Relaxed structures: R-3m SrZrN2(10-14) on Fm-3m PbS(110)

3 cells of SrZrN2(10-14) on 3 of PbS(110), with [20-2-1] along [1-1-2]; the film is strained by +2.9% and +1.8% in the plane and −0.9% along its normal. The learned potential PET-MAD placed the film on the substrate, for up to three pairs of terminations. DFT then relaxed up to 6 Å on each side of the interface, with the rest of the substrate held and the rest of the film rigid, and the same atoms of each slab alone.

The interface (60 N, 33 Pb, 33 S, 30 Sr and 30 Zr atoms), relaxed in r2SCAN+rVV10:
186
Lattice="4.2033 5.9444 0 -8.4066 5.9444 0 0 0 60.48" pbc="T T F"
Pb 0.002 0.223 7.358
S -0.003 2.885 7.433
Pb -4.202 6.167 7.358
Pb 0.002 6.167 7.358
S -4.206 8.829 7.433
S -0.003 8.829 7.433
S -6.305 5.978 9.208
S -2.101 5.978 9.208
S 2.102 5.978 9.208
Pb -2.104 3.016 9.276
Pb 2.099 3.016 9.276
Pb -2.104 8.96 9.276
Pb -0.002 0.081 11.578
S 0.002 2.871 11.606
Pb -4.205 6.025 11.578
Pb -0.002 6.025 11.578
S -4.201 8.815 11.606
S 0.002 8.815 11.606
Pb -2.102 2.972 13.601
Pb 2.102 2.972 13.601
S -6.305 5.944 13.601
S -2.102 5.944 13.601
S 2.102 5.944 13.601
Pb -2.102 8.917 13.601
Pb 0 0 15.703
S -4.203 2.972 15.703
S 0 2.972 15.703
Pb -4.203 5.944 15.703
Pb 0 5.944 15.703
S -4.203 8.917 15.703
Pb -2.102 2.972 17.805
Pb 2.102 2.972 17.805
S -6.305 5.944 17.805
S -2.102 5.944 17.805
S 2.102 5.944 17.805
Pb -2.102 8.917 17.805
Pb 0 0 19.906
S -4.203 2.972 19.906
S 0 2.972 19.906
Pb -4.203 5.944 19.906
Pb 0 5.944 19.906
S -4.203 8.917 19.906
Pb -2.102 2.972 22.008
Pb 2.102 2.972 22.008
S -6.305 5.944 22.008
S -2.102 5.944 22.008
S 2.102 5.944 22.008
Pb -2.102 8.917 22.008
S -4.242 8.963 24.047
Pb -4.22 11.859 24.016
S -4.127 3.021 24.051
S 0.004 3.055 24.059
Pb -4.17 5.904 24.055
Pb 0.009 5.89 24.063
S -6.311 5.982 26.237
S 2.201 5.96 26.205
Pb -2.091 8.816 26.235
Pb -2.145 2.967 26.326
Pb 2.104 3.012 26.306
S -2.249 5.922 26.371
Pb -4.162 11.816 27.925
S -4.117 9.034 28.102
S -4.26 3.15 28.157
Pb -4.246 5.917 28.252
S 0.01 2.899 28.438
Pb -0.082 5.563 28.678
Sr -3.111 10.075 30.832
Sr -0.255 8.308 30.95
N -0.134 5.429 30.969
Sr 2.662 6.42 30.98
N -2.966 7.35 31.214
N -5.752 9.381 31.236
Zr 0.617 3.153 31.275
N -4.685 4.939 31.427
Zr -2.439 5.168 31.438
N -7.461 6.901 31.404
Zr -5.132 7.135 31.438
N -2.014 2.957 31.473
N 0.392 3.099 33.438
N -2.366 5.12 33.469
Sr 0.228 5.865 33.522
N -5.235 7.068 33.488
Zr -1.944 2.818 33.562
Zr -4.858 4.738 33.627
Zr -7.595 6.798 33.591
Sr -2.603 7.831 33.613
Sr -5.388 9.835 33.605
N 2.79 6.535 33.698
N -0.068 8.524 33.757
N -2.819 10.471 33.751
N -2.004 2.748 35.859
N -4.806 4.729 35.859
N -7.608 6.71 35.859
Sr 0.608 3.469 36.013
Sr -2.194 5.45 36.013
Zr 2.687 6.455 36.01
Sr -4.997 7.431 36.013
Zr -0.115 8.437 36.01
Zr -2.917 10.418 36.01
N 0.415 6.147 36.167
N -2.387 8.129 36.167
N -5.189 10.11 36.167
N 2.647 6.353 38.275
N -0.155 8.335 38.275
N -2.957 10.316 38.275
Sr -1.746 3.111 38.43
Sr -4.549 5.093 38.43
Zr 0.333 6.098 38.426
Sr -7.351 7.074 38.43
Zr -2.469 8.079 38.426
Zr -5.271 10.061 38.426
N 0.863 3.808 38.584
N -1.939 5.79 38.584
N -4.741 7.771 38.584
N 0.293 5.996 40.692
N -2.509 7.977 40.692
N -5.311 9.959 40.692
Zr 0.781 3.759 40.843
Zr -2.021 5.741 40.843
Sr 2.905 6.717 40.846
Zr -4.824 7.722 40.843
Sr 0.103 8.698 40.846
Sr -2.7 10.68 40.846
N -1.491 3.451 41
N -4.294 5.433 41
N -7.096 7.414 41
N 0.741 3.657 43.108
N -2.061 5.638 43.108
N -4.864 7.62 43.108
Zr -1.573 3.402 43.259
Zr -4.376 5.383 43.259
Sr 0.55 6.359 43.263
Zr -7.178 7.365 43.259
Sr -2.252 8.341 43.263
Sr -5.054 10.322 43.263
N -1.044 1.112 43.417
N -3.846 3.094 43.417
N -6.648 5.075 43.417
N -1.613 3.3 45.525
N -4.416 5.281 45.525
N -7.218 7.263 45.525
Zr -1.125 1.063 45.676
Zr -3.928 3.045 45.676
Sr 0.998 4.021 45.679
Zr -6.73 5.026 45.676
Sr -1.804 6.002 45.679
Sr -4.606 7.984 45.679
N 0.805 6.699 45.833
N -1.997 8.681 45.833
N -4.799 10.662 45.833
N -1.166 0.961 47.941
N -3.968 2.942 47.941
N -6.77 4.924 47.941
Sr -1.356 3.663 48.096
Sr -4.158 5.645 48.096
Zr 0.724 6.65 48.092
Sr -6.96 7.626 48.096
Zr -2.079 8.632 48.092
Zr -4.881 10.613 48.092
N 1.253 4.361 48.25
N -1.549 6.342 48.25
N -4.351 8.324 48.25
N 0.677 6.547 50.383
N -2.125 8.529 50.383
N -4.927 10.51 50.383
Sr -0.952 1.29 50.485
Sr -3.754 3.271 50.485
Zr 1.229 4.345 50.527
Sr -6.556 5.253 50.485
Zr -1.573 6.326 50.527
Zr -4.375 8.307 50.527
N -1.138 3.991 50.635
N -3.94 5.973 50.635
N -6.743 7.954 50.635
Zr -1.228 3.883 52.7
N 1.141 4.203 52.695
Zr -4.03 5.864 52.7
N -1.661 6.184 52.695
Zr -6.833 7.846 52.7
N -4.463 8.166 52.695
N -0.63 1.713 52.903
N -3.432 3.695 52.903
N -6.235 5.676 52.903
Sr 0.884 6.827 53.088
Sr -1.919 8.808 53.088
Sr -4.721 10.789 53.088

The strained slab of R-3m SrZrN2(10-14) alone (60 N, 30 Sr and 30 Zr atoms), relaxed in r2SCAN+rVV10:
120
Lattice="4.2033 5.9444 0 -8.4066 5.9444 0 0 0 35.84" pbc="T T F"
Sr 2.607 6.287 6.882
Sr -0.196 8.268 6.882
Sr -2.997 10.25 6.882
N -0.116 5.416 7.07
N -2.919 7.397 7.07
N -5.72 9.379 7.07
N -1.858 2.917 7.279
Zr 0.429 3.315 7.272
N -4.66 4.898 7.279
Zr -2.373 5.296 7.272
N -7.462 6.879 7.279
Zr -5.175 7.278 7.272
N 0.355 3.184 9.335
N -2.447 5.166 9.335
N -5.25 7.147 9.335
Zr -1.947 2.813 9.447
Zr -4.749 4.795 9.446
Zr -7.551 6.776 9.446
Sr 0.192 5.91 9.476
Sr -2.61 7.892 9.475
Sr -5.411 9.873 9.476
N 2.776 6.571 9.59
N -0.026 8.553 9.59
N -2.828 10.534 9.59
N -1.985 2.779 11.727
N -4.787 4.76 11.727
N -7.589 6.742 11.727
Sr 0.627 3.5 11.882
Sr -2.175 5.481 11.882
Zr 2.707 6.487 11.878
Sr -4.977 7.463 11.882
Zr -0.095 8.468 11.878
Zr -2.898 10.45 11.878
N 0.434 6.179 12.036
N -2.368 8.16 12.036
N -5.17 10.142 12.036
N 2.667 6.385 14.144
N -0.136 8.366 14.144
N -2.938 10.348 14.144
Sr -1.727 3.143 14.298
Sr -4.529 5.124 14.298
Zr 0.352 6.13 14.295
Sr -7.332 7.106 14.298
Zr -2.45 8.111 14.295
Zr -5.252 10.092 14.295
N 0.882 3.84 14.452
N -1.92 5.822 14.452
N -4.722 7.803 14.452
N 0.312 6.027 16.56
N -2.49 8.009 16.56
N -5.292 9.99 16.56
Zr 0.8 3.791 16.711
Zr -2.002 5.772 16.711
Sr 2.924 6.748 16.715
Zr -4.804 7.754 16.711
Sr 0.122 8.73 16.715
Sr -2.68 10.711 16.715
N -1.472 3.483 16.869
N -4.274 5.464 16.869
N -7.077 7.446 16.869
N 0.76 3.688 18.977
N -2.042 5.67 18.977
N -4.844 7.651 18.977
Zr -1.554 3.433 19.128
Zr -4.356 5.415 19.128
Sr 0.57 6.391 19.131
Zr -7.159 7.396 19.128
Sr -2.232 8.372 19.131
Sr -5.035 10.354 19.131
N -1.024 1.144 19.285
N -3.826 3.125 19.285
N -6.629 5.107 19.285
N -1.594 3.331 21.393
N -4.396 5.313 21.393
N -7.199 7.294 21.393
Zr -1.106 1.095 21.544
Zr -3.908 3.076 21.544
Sr 1.018 4.052 21.548
Zr -6.711 5.058 21.544
Sr -1.785 6.034 21.548
Sr -4.587 8.015 21.548
N 0.825 6.731 21.701
N -1.977 8.712 21.701
N -4.78 10.694 21.701
N -1.146 0.992 23.81
N -3.949 2.974 23.81
N -6.751 4.955 23.81
Sr -1.337 3.695 23.964
Sr -4.139 5.676 23.964
Zr 0.743 6.682 23.961
Sr -6.941 7.658 23.964
Zr -2.059 8.663 23.961
Zr -4.862 10.645 23.961
N 1.273 4.392 24.118
N -1.53 6.374 24.118
N -4.332 8.355 24.118
N 0.696 6.579 26.252
N -2.106 8.56 26.252
N -4.908 10.542 26.252
Sr -0.932 1.321 26.354
Sr -3.735 3.303 26.354
Zr 1.248 4.376 26.395
Sr -6.537 5.284 26.354
Zr -1.554 6.358 26.395
Zr -4.356 8.339 26.395
N -1.119 4.023 26.503
N -3.921 6.004 26.503
N -6.723 7.986 26.503
Zr -1.209 3.914 28.569
N 1.16 4.234 28.564
Zr -4.011 5.896 28.569
N -1.642 6.216 28.564
Zr -6.813 7.877 28.569
N -4.444 8.197 28.564
N -0.611 1.744 28.771
N -3.413 3.726 28.771
N -6.215 5.707 28.771
Sr 0.903 6.858 28.956
Sr -1.899 8.839 28.956
Sr -4.702 10.821 28.956
